Tetragonal Au2InBS4 from first principles

Au2InBS4 was built from Cu2InBS4 (I-4; itself a constructed crystal) by replacing Cu by Au.

HSE06: hybrid DFT (our DFT code), gave the structure
r2SCAN: meta-GGA DFT (our DFT code), relaxed for itself
PET-OMat-S: machine-learned potential, relaxed for itself
PBEsol: plane-wave DFT (our DFT code), relaxed for itself

Computing times, on virtual CPUs of a shared AMD EPYC server
Method | k-points | One run
HSE06 (our DFT code) | 10×10×10 | 72 s on 16 CPUs
HSE06 (VASP) | 3×3×3 | not given
PBEsol (our DFT code) | 11×11×11 | 3 min on 1 CPU
r2SCAN (our DFT code) | 11×11×11 | 5.4 min on 1 CPU
mTASK (VASP) | 11×11×11 | not given
PET-OMat-S | n/a | under 1 s on 1 CPU
One run is the wall time to compute the 8-atom cell from scratch, at fixed geometry with those k-points, plus any analysis of its bands, orbitals and charges, which differs between methods. Semilocal runs correct the energies, forces and stresses of HSE06 (VASP) for a coarse k-mesh, and a single run's time leaves them out.

A machine-learned potential finds that this structure, once disturbed, distorts and gains at least 76 meV per atom. The formation energy's elemental references include the S8 molecule. The density of states is a broadened average over interpolated bands, and can be 20% or more from the value at the Fermi level itself.

{"space_group": "I-4 (No. 82)", "abc_angstrom": [5.535, 5.535, 10.359], "angles": [90, 90, 90], "sites": [["B", "2c", 0, 0.5, 0.25], ["S", "8g", 0.2048, 0.2966, 0.1444], ["Au", "2a", 0, 0, 0], ["Au", "2d", 0.5, 0, 0.25], ["In", "2b", 0, 0, 0.5]]}

Property | HSE06 | r2SCAN | PET-OMat-S | PBEsol
Band gap (eV) | 1.04 | 0.36 | n/a | 0.00
Formation energy (eV/atom) | −0.261 | −0.290 | −0.199 | −0.225
Volume per atom (Å³) | 19.83 | 19.85 | 20.27 | 19.34
Density of states at E_F (states/eV per atom) | n/a | n/a | n/a | 0.05
Highest phonon at Γ (cm⁻¹) | n/a | n/a | 576 | 589

In HSE06 the gap is indirect; the conduction edge is mainly S s, Au s and In s.

At 0 K, PBEsol finds it unstable, with imaginary vibration at the zone centre (down to 32i cm⁻¹).